Relaxed structures: Fm-3m NbN(100) on Cmcm ZrSi2(021)

10 cells of NbN(100) on 3 of ZrSi2(021), with [001] along [1-12]; the film is strained by −1.4% and −4.6% in the plane and +1.3% along its normal. The learned potential PET-MAD placed the film on the substrate, for up to three pairs of terminations. DFT then relaxed up to 6 Å on each side of the interface, with the rest of the substrate held and the rest of the film rigid, and the same atoms of each slab alone.

The interface (60 N, 60 Nb, 48 Si and 24 Zr atoms), relaxed in r2SCAN+rVV10:
192
Lattice="-1.841 8.2624 0 -11.0461 0 0 0 0 40.32" pbc="T T F"
Si -9.202 4.925 7.378
Si -5.52 4.925 7.378
Si -1.838 4.925 7.378
Si -9.203 1.079 7.852
Si -5.52 1.079 7.852
Si -1.838 1.079 7.852
Zr -11.044 6.698 8.454
Zr -7.362 6.698 8.454
Zr -3.68 6.698 8.454
Zr -11.047 3.138 8.613
Zr -7.365 3.138 8.613
Zr -3.683 3.138 8.613
Si -11.043 0.389 9.319
Si -7.361 0.389 9.319
Si -3.679 0.389 9.319
Si -9.204 5.122 9.701
Si -5.522 5.122 9.701
Si -1.84 5.122 9.701
Si -9.206 2.916 10.628
Si -5.524 2.916 10.628
Si -1.842 2.916 10.628
Si -11.046 7.768 11.054
Si -7.364 7.768 11.054
Si -3.682 7.768 11.054
Zr -11.046 5.053 11.716
Zr -7.364 5.053 11.716
Zr -3.682 5.053 11.716
Zr -11.047 1.437 11.98
Zr -7.365 1.437 11.98
Zr -3.683 1.437 11.98
Si -9.205 6.973 12.651
Si -5.523 6.973 12.651
Si -1.841 6.973 12.651
Si -9.205 3.534 12.993
Si -5.523 3.534 12.993
Si -1.841 3.534 12.993
Si -9.205 1.34 13.952
Si -5.523 1.34 13.952
Si -1.841 1.34 13.952
Si -11.046 6.163 14.294
Si -7.364 6.163 14.294
Si -3.682 6.163 14.294
Zr -11.054 3.423 14.982
Zr -7.353 3.422 14.993
Zr -3.68 3.432 14.999
Zr -9.217 8.086 15.255
Zr -5.5 8.08 15.252
Zr -1.858 8.082 15.262
Si -9.214 5.351 15.883
Si -5.533 5.368 15.944
Si -1.867 5.363 15.94
Si -9.221 1.928 16.275
Si -5.497 1.89 16.276
Si -1.833 1.888 16.304
Si -7.334 7.937 17.208
Si -11.093 8.02 17.238
Si -3.678 7.964 17.323
Si -11.053 4.541 17.577
Si -7.307 4.519 17.629
Si -3.686 4.53 17.613
Zr -7.371 1.795 18.235
Zr -3.642 1.69 18.276
Zr -11.052 1.799 18.369
Zr -9.265 6.488 18.412
Zr -1.806 6.464 18.579
Zr -5.515 6.394 18.665
Si -1.878 3.729 18.998
Si -5.49 3.613 19.122
Si -9.181 3.883 19.053
Si -9.124 0.267 19.53
Si -7.509 8.249 19.5
Si -1.845 0.016 19.705
Nb -7.776 5.576 20.993
Nb -2.405 2.265 21.108
Nb -11.806 4.675 21.139
Nb -10.892 0.562 21.441
Nb -9.253 2.946 21.38
Nb -6.692 1.451 21.488
N -5.707 5.979 21.453
Nb -10.224 7.13 21.495
Nb -5.923 8.07 21.476
Nb -5.048 3.993 21.684
N -7.202 3.571 21.803
N -2.79 4.243 21.768
Nb -3.433 6.386 21.763
N -2.002 0.315 21.926
N -4.501 1.895 21.874
N -11.423 2.682 21.885
N -9.739 5.059 21.878
N -12.289 6.641 21.897
N -8.101 7.478 21.889
N -8.777 0.967 21.961
N -6.668 1.393 23.691
N -9.235 3.04 23.741
Nb -5.417 5.963 23.669
N -10.909 0.558 23.758
Nb -2.952 4.296 23.819
N -10.168 7.163 23.803
N -5.967 7.987 23.837
Nb -1.977 0.145 24.029
Nb -11.349 2.645 24.042
Nb -7.129 3.494 23.956
Nb -8.103 7.565 24.04
Nb -8.782 0.988 24.064
Nb -4.549 1.786 24.083
N -2.441 2.245 24.126
N -5.01 3.887 24.067
N -11.874 4.69 24.063
Nb -9.73 5.081 24.068
N -7.564 5.539 24.082
N -3.319 6.332 24.075
Nb -12.222 6.763 24.06
Nb -6.69 1.405 25.908
Nb -10.828 0.593 25.972
Nb -9.271 3.037 25.997
N -5.492 6.004 25.982
Nb -10.204 7.177 26.064
N -2.859 4.299 26.216
Nb -5.903 8.088 26.204
N -1.87 0.166 26.289
N -4.671 1.885 26.344
Nb -2.508 2.198 26.349
N -11.376 2.605 26.343
N -7.153 3.433 26.291
Nb -11.714 4.738 26.327
N -9.602 5.12 26.342
N -12.352 6.799 26.337
N -8.078 7.643 26.349
N -8.742 0.996 26.443
Nb -5.038 3.974 26.41
Nb -7.531 5.541 26.368
Nb -3.451 6.335 26.4
Nb -1.96 0.158 28.514
N -10.889 0.569 28.515
Nb -8.771 0.984 28.514
N -6.655 1.395 28.515
Nb -4.537 1.81 28.514
N -2.421 2.222 28.515
Nb -11.349 2.637 28.514
N -9.232 3.048 28.515
Nb -7.115 3.463 28.514
N -4.998 3.874 28.515
Nb -2.88 4.289 28.514
N -11.81 4.7 28.515
Nb -9.692 5.115 28.514
N -7.575 5.527 28.515
Nb -5.458 5.942 28.514
N -3.341 6.353 28.515
Nb -12.269 6.768 28.514
N -10.153 7.179 28.515
Nb -8.035 7.594 28.514
N -5.918 8.005 28.515
N -1.955 0.159 30.694
N -8.767 0.985 30.694
N -4.532 1.811 30.694
N -11.344 2.637 30.694
N -7.11 3.463 30.694
N -2.876 4.29 30.694
N -9.687 5.116 30.694
N -5.453 5.942 30.694
N -12.265 6.769 30.694
N -8.03 7.595 30.694
Nb -10.884 0.574 30.922
Nb -6.65 1.4 30.922
Nb -2.416 2.226 30.922
Nb -9.227 3.052 30.922
Nb -4.993 3.879 30.922
Nb -11.805 4.705 30.922
Nb -7.571 5.531 30.922
Nb -3.336 6.357 30.922
Nb -10.148 7.184 30.922
Nb -5.914 8.01 30.922
Nb -1.953 0.158 32.858
Nb -8.764 0.984 32.858
Nb -4.53 1.81 32.858
Nb -11.342 2.636 32.858
Nb -7.108 3.462 32.858
Nb -2.873 4.289 32.858
Nb -9.685 5.115 32.858
Nb -5.451 5.941 32.858
Nb -12.262 6.767 32.858
Nb -8.028 7.594 32.858
N -10.881 0.57 33.164
N -6.647 1.397 33.164
N -2.413 2.223 33.164
N -9.225 3.049 33.164
N -4.99 3.875 33.164
N -11.802 4.702 33.164
N -7.568 5.528 33.164
N -3.333 6.354 33.164
N -10.145 7.18 33.164
N -5.911 8.006 33.164

The strained slab of Fm-3m NbN(100) alone (60 N and 60 Nb atoms), relaxed in r2SCAN+rVV10:
120
Lattice="-1.841 8.2624 0 -11.0461 0 0 0 0 25.6" pbc="T T F"
N -9.035 0.761 6.84
N -9.956 4.892 6.84
N -0.542 2.411 6.874
N -3.092 4.064 6.86
N -1.463 6.542 6.873
N -4.013 8.195 6.861
N -4.808 1.574 7.033
N -7.319 3.253 7.021
N -5.729 5.705 7.035
N -8.239 7.384 7.022
Nb -0.076 0.347 7.238
Nb -0.997 4.478 7.238
Nb -6.981 1.162 7.294
Nb -2.638 2 7.311
Nb -9.492 2.824 7.3
Nb -5.148 3.664 7.304
Nb -7.902 5.293 7.294
Nb -3.558 6.131 7.311
Nb -10.412 6.955 7.3
Nb -6.069 7.796 7.304
Nb -8.966 0.776 9.231
Nb -11.582 2.411 9.199
Nb -3.164 4.049 9.239
Nb -9.887 4.908 9.231
Nb -12.502 6.543 9.199
Nb -4.085 8.18 9.239
Nb -4.68 1.617 9.3
Nb -7.45 3.212 9.292
Nb -5.601 5.748 9.3
Nb -8.37 7.344 9.292
N -0.08 0.345 9.377
N -6.814 1.184 9.43
N -5.317 3.646 9.443
N -1 4.476 9.377
N -7.735 5.315 9.431
N -6.238 7.777 9.443
N -2.599 2.006 9.487
N -9.525 2.821 9.482
N -3.52 6.137 9.487
N -10.445 6.953 9.482
N -11.579 2.413 11.412
N -12.5 6.544 11.411
N -8.977 0.766 11.526
N -7.431 3.243 11.53
N -9.898 4.897 11.526
N -8.352 7.374 11.531
N -4.699 1.59 11.554
N -3.151 4.061 11.55
N -5.619 5.721 11.554
N -4.071 8.192 11.55
Nb -11.119 0.347 11.839
Nb -6.825 1.207 11.825
Nb -2.565 2.022 11.819
Nb -9.546 2.809 11.827
Nb -5.322 3.622 11.821
Nb -12.04 4.479 11.839
Nb -7.745 5.338 11.825
Nb -3.485 6.153 11.82
Nb -10.467 6.94 11.827
Nb -6.242 7.753 11.821
N -0.082 0.347 13.927
Nb -9.011 0.762 13.925
N -6.894 1.173 13.927
Nb -4.776 1.588 13.925
N -2.66 2 13.927
Nb -0.542 2.414 13.925
N -9.472 2.826 13.927
Nb -7.354 3.241 13.925
N -5.237 3.652 13.927
Nb -3.119 4.067 13.925
N -1.003 4.478 13.927
Nb -9.931 4.893 13.925
N -7.815 5.304 13.927
Nb -5.697 5.719 13.925
N -3.58 6.131 13.927
Nb -1.462 6.546 13.925
N -10.392 6.957 13.927
Nb -8.274 7.372 13.925
N -6.158 7.783 13.927
Nb -4.04 8.198 13.925
N -9.006 0.763 16.105
N -4.772 1.589 16.105
N -0.537 2.415 16.105
N -7.349 3.241 16.105
N -3.115 4.068 16.105
N -9.927 4.894 16.105
N -5.692 5.72 16.105
N -1.458 6.546 16.105
N -8.27 7.372 16.105
N -4.035 8.199 16.105
Nb -0.077 0.351 16.333
Nb -6.889 1.178 16.333
Nb -2.655 2.004 16.333
Nb -9.467 2.83 16.333
Nb -5.232 3.656 16.333
Nb -0.998 4.483 16.333
Nb -7.81 5.309 16.333
Nb -3.575 6.135 16.333
Nb -10.387 6.961 16.333
Nb -6.153 7.788 16.333
Nb -9.004 0.762 18.269
Nb -4.769 1.588 18.269
Nb -11.581 2.414 18.269
Nb -7.347 3.24 18.269
Nb -3.113 4.066 18.269
Nb -9.924 4.893 18.269
Nb -5.69 5.719 18.269
Nb -12.502 6.545 18.269
Nb -8.267 7.372 18.269
Nb -4.033 8.198 18.269
N -11.121 0.348 18.576
N -6.886 1.174 18.576
N -2.652 2.001 18.576
N -9.464 2.827 18.576
N -5.229 3.653 18.576
N -12.041 4.479 18.576
N -7.807 5.306 18.576
N -3.572 6.132 18.576
N -10.384 6.958 18.576
N -6.15 7.784 18.576
